Relaxed structures from a DFT study of N on O's site in amorphous In-Zn oxide (In:Zn = 5:1)

They can include metastable forms and reference structures, such as a clean host or a free molecule. Learned potentials proposed many of the starting structures, and made any amorphous part.

A periodic cell (In60NO101Zn12, charge -1), relaxed in r2SCAN:
174
Lattice="13.2983 0 0 0 13.2983 0 0 0 13.2983" pbc="T T T"
O 5.931 11.21 0.089
Zn 6.282 13.123 0.218
In 12.52 5.348 0.287
In 0.768 11.689 0.308
O 11.035 6.882 0.411
In 7.912 10.427 0.395
O 0.78 0.631 0.537
In 6.843 5.405 0.472
In 4.303 7.538 0.485
O 0.483 3.709 0.566
O 8.574 8.36 0.59
O 3.257 2.677 0.796
In 10.949 9.01 0.772
O 2.961 12.178 0.779
In 10.128 13.06 0.844
O 0.636 6.799 0.95
O 12.993 9.832 0.967
O 2.952 8.966 1.104
O 10.046 10.923 1.165
O 3.373 5.552 1.431
Zn 10.092 3.908 1.618
O 11.562 1.204 1.691
O 5.985 7.11 1.718
O 6.144 0.963 1.778
In 5.078 2.673 1.927
O 8.725 5.541 1.897
In 1.88 3.786 2.107
O 6.077 4.482 2.26
O 11.671 4.872 2.35
Zn 10.524 6.468 2.487
In 7.861 7.894 2.542
O 0.842 11.799 2.499
In 0.142 0.53 2.636
O 8.953 2.701 2.569
O 7.636 10.058 2.623
Zn 2.864 11.88 2.745
In 1.33 7.224 2.787
O 10.213 8.4 2.848
O 9.294 13.02 2.802
Zn 4.769 5.926 2.876
Zn 13.091 10.229 2.946
In 7.558 0.991 3.245
O 0.875 2.341 3.276
In 9.576 10.83 3.252
O 3.623 3.174 3.429
In 7.782 4.375 3.462
In 10.531 1.484 3.597
O 1.119 5.24 3.558
O 3.104 7.394 3.801
O 0.058 8.498 3.753
O 3.04 0.128 3.864
O 4.166 10.943 3.851
O 12.034 0.079 4.067
O 11.481 10.487 4.128
O 6.501 2.657 4.299
In 12.413 4.648 4.344
O 7.664 6.689 4.255
In 6.52 10.633 4.434
O 6.633 12.756 4.385
O 10.989 6.24 4.633
In 2.292 1.845 4.748
O 5.77 8.741 4.658
O 11.35 2.946 4.84
O 4.768 5.53 4.805
In 11.501 8.351 4.793
In 3.728 9.135 4.779
O 8.847 1.359 4.94
In 2.586 5.546 5.064
O 8.592 10.938 5.146
In 4.639 12.848 5.104
In 4.791 3.441 5.231
O 8.324 4.397 5.414
Zn 6.072 6.986 5.39
In 11.954 12.006 5.555
In 9.142 6.223 5.77
O 4.183 1.422 5.941
O 2.687 3.663 5.98
In 8.489 12.93 5.985
O 0.775 1.381 6.143
O 9.767 8.261 6.058
O 0.035 4.816 6.239
In 7.616 2.648 6.274
O 5.443 11.435 6.442
O 0.415 11.433 6.46
O 10.673 0.13 6.593
O 2.103 6.734 6.582
In 11.08 2.187 6.732
O 12.468 8.164 6.786
O 3.326 9.296 6.773
Zn 9.178 10.038 6.879
O 11.066 10.762 7.11
O 7.126 0.828 7.195
O 5.673 3.54 7.2
In 0.964 3.204 7.302
O 5.682 7.071 7.296
O 9.292 2.893 7.48
In 0.228 6.48 7.516
In 1.04 13.192 7.552
In 12.888 9.974 7.827
O 8.622 11.802 7.762
O 8.983 6.15 7.904
In 3.467 7.482 7.897
In 4.443 1.798 7.972
In 10.461 7.663 8.037
In 4.084 10.757 8.094
O 12.329 2.768 8.217
In 6.688 12.305 8.289
O 2.287 1.824 8.438
In 5.817 5.248 8.498
Zn 6.859 8.383 8.472
O 8.71 8.986 8.535
In 10.639 12.37 8.482
O 4.764 13.074 8.537
O 2.422 11.946 8.554
O 11.887 6.171 8.875
O 6.056 10.233 8.901
N 12.844 12.859 9.048
O 1.424 7.241 9.118
O 0.981 4.266 9.21
O 3.998 5.918 9.348
In 8.883 2.594 9.412
O 11.439 8.98 9.363
O 3.782 8.871 9.486
O 0.555 10.207 9.627
O 9.997 0.835 9.652
O 7.165 4.037 9.696
In 12.151 4.164 9.81
O 6.666 6.9 9.819
O 4.761 2.197 10
In 8.517 5.743 9.998
O 10.069 4.12 10.286
In 1.302 12.072 10.325
In 1.726 2.461 10.356
In 1.911 8.865 10.427
In 9.535 9.563 10.434
O 10.149 11.608 10.406
O 6.856 12.684 10.432
In 4.532 0.097 10.582
In 1.735 5.73 10.57
In 11.969 0.481 10.693
O 9.718 7.236 10.817
In 4.794 7.342 10.791
In 11.848 7.323 10.799
In 6.1 10.601 11.022
O 12.988 2.333 11.135
O 4.174 11.415 11.05
O 2.364 0.545 11.182
Zn 12.39 10.242 11.162
In 8.809 13.123 11.186
In 6.23 2.681 11.337
O 8.22 2.074 11.432
O 2.581 4.024 11.437
O 12.887 5.531 11.42
O 0.12 8.417 11.537
O 7.928 10.005 11.637
O 2.694 7.253 11.791
O 13.025 12.02 11.819
O 10.94 9.302 12.02
Zn 9.424 3.597 12.109
O 5.043 8.902 12.215
O 1.902 10.359 12.187
O 8.307 5.269 12.288
O 10.827 0.709 12.416
O 4.982 0.874 12.482
O 5.165 6.078 12.498
Zn 9.298 6.935 12.754
In 3.829 4.464 12.944
In 3.889 10.576 13.029
O 5.781 3.571 13.126
In 2.896 0.821 13.238
O 10.965 3.7 13.212
O 8.257 12.688 13.19
In 12.486 2.141 13.266
In 1.174 8.526 13.282

A periodic cell (In60NO101Zn12, charge -1), relaxed in HSE06:
174
Lattice="13.2983 0 0 0 13.2983 0 0 0 13.2983" pbc="T T T"
O 5.944 11.179 0.111
Zn 6.275 13.101 0.235
In 12.526 5.348 0.297
In 0.783 11.663 0.309
O 11.044 6.885 0.414
In 7.916 10.411 0.382
O 0.768 0.61 0.538
In 6.839 5.383 0.461
In 4.341 7.538 0.483
O 0.464 3.702 0.593
O 8.566 8.354 0.591
O 3.242 2.663 0.772
In 10.951 9.011 0.768
O 2.938 12.144 0.788
In 10.114 13.054 0.841
O 0.648 6.797 0.959
O 13.001 9.816 0.958
O 2.989 8.945 1.075
O 10.03 10.917 1.168
O 3.386 5.507 1.423
Zn 10.112 3.911 1.643
O 11.555 1.187 1.698
O 6.001 7.061 1.71
O 6.188 0.979 1.778
In 5.064 2.638 1.868
O 8.728 5.525 1.913
In 1.888 3.757 2.111
O 6.118 4.409 2.223
O 11.683 4.89 2.372
Zn 10.524 6.473 2.482
In 7.87 7.883 2.533
O 0.823 11.794 2.498
In 0.123 0.511 2.631
O 8.976 2.697 2.596
O 7.637 10.038 2.623
Zn 4.791 5.821 2.83
In 1.275 7.203 2.816
O 10.213 8.399 2.837
Zn 2.858 11.884 2.762
O 9.284 13.018 2.792
Zn 13.061 10.227 2.938
In 9.552 10.838 3.249
In 7.558 0.991 3.268
O 0.921 2.285 3.257
O 3.657 3.131 3.404
In 7.796 4.348 3.465
In 10.531 1.471 3.603
O 1.122 5.216 3.566
O 0.005 8.489 3.742
O 3.017 7.428 3.849
O 3.029 0.093 3.932
O 4.168 10.933 3.861
O 12.034 0.083 4.084
O 11.448 10.496 4.13
O 6.521 2.66 4.336
O 7.671 6.711 4.255
In 12.397 4.662 4.37
In 6.498 10.64 4.395
O 6.604 12.748 4.373
O 10.983 6.247 4.655
O 5.751 8.765 4.671
In 2.3 1.833 4.756
O 11.367 2.936 4.837
O 4.756 5.519 4.761
In 11.479 8.358 4.795
In 3.717 9.144 4.789
O 8.854 1.338 4.942
In 2.591 5.562 5.058
O 8.565 10.954 5.138
In 4.64 12.859 5.138
In 4.786 3.429 5.223
O 8.309 4.414 5.419
Zn 6.053 6.993 5.359
In 11.927 12.002 5.556
In 9.136 6.236 5.765
O 2.676 3.668 5.936
O 4.187 1.435 5.964
In 8.48 12.929 5.995
O 9.771 8.27 6.064
O 0.805 1.394 6.173
In 7.613 2.649 6.274
O 0.03 4.833 6.251
O 0.378 11.44 6.467
O 5.409 11.464 6.477
O 10.679 0.135 6.606
O 2.127 6.681 6.625
In 11.087 2.186 6.722
O 12.474 8.184 6.791
O 3.329 9.29 6.78
Zn 9.167 10.055 6.884
O 11.055 10.777 7.127
O 7.119 0.822 7.167
O 5.658 3.555 7.2
In 0.975 3.224 7.305
O 5.687 7.074 7.276
O 9.292 2.862 7.47
In 0.232 6.502 7.513
In 1.012 13.184 7.544
In 12.872 9.99 7.839
O 8.604 11.821 7.766
O 9.02 6.167 7.893
In 3.471 7.488 7.905
In 4.429 1.817 7.997
In 10.472 7.686 8.029
In 4.069 10.759 8.094
O 12.321 2.798 8.195
In 6.664 12.323 8.288
O 2.303 1.89 8.46
In 5.822 5.277 8.464
Zn 6.854 8.406 8.479
O 8.716 8.992 8.544
O 2.418 11.963 8.531
In 10.632 12.383 8.487
O 4.764 13.115 8.581
O 11.899 6.194 8.872
O 6.037 10.249 8.904
O 1.419 7.236 9.127
N 12.84 12.865 9.056
O 0.962 4.272 9.222
O 4.027 5.932 9.335
In 8.951 2.613 9.408
O 11.437 8.984 9.367
O 3.77 8.869 9.487
O 7.201 4.085 9.649
O 0.571 10.207 9.618
O 10.015 0.839 9.673
In 12.157 4.189 9.785
O 6.667 6.909 9.806
O 4.821 2.202 10.022
In 8.528 5.782 9.969
O 10.089 4.152 10.273
In 1.298 12.088 10.299
In 1.705 2.467 10.37
In 1.907 8.859 10.428
In 9.543 9.576 10.436
O 10.126 11.619 10.392
O 6.865 12.678 10.429
In 4.568 0.119 10.624
In 1.702 5.736 10.58
In 11.979 0.468 10.709
O 9.733 7.235 10.821
In 4.787 7.336 10.788
In 11.854 7.328 10.787
In 6.104 10.604 11.016
O 12.984 2.319 11.144
O 4.198 11.428 11.069
O 2.354 0.551 11.168
In 6.3 2.828 11.245
Zn 12.419 10.226 11.184
In 8.8 13.125 11.172
O 8.237 2.113 11.389
O 2.565 4.037 11.428
O 12.873 5.537 11.425
O 0.119 8.409 11.544
O 7.925 9.999 11.628
O 2.681 7.244 11.773
O 13.062 12.003 11.817
O 10.935 9.315 12.024
Zn 9.451 3.636 12.097
O 5.048 8.89 12.2
O 1.915 10.322 12.194
O 8.296 5.274 12.287
O 10.859 0.688 12.433
O 5.153 6.073 12.497
O 4.907 0.798 12.556
Zn 9.306 6.936 12.752
In 3.819 4.453 12.927
In 3.898 10.569 13.021
O 5.768 3.568 13.064
In 2.865 0.789 13.233
O 10.969 3.695 13.231
O 8.266 12.691 13.166
In 12.483 2.132 13.276
In 1.201 8.506 13.279
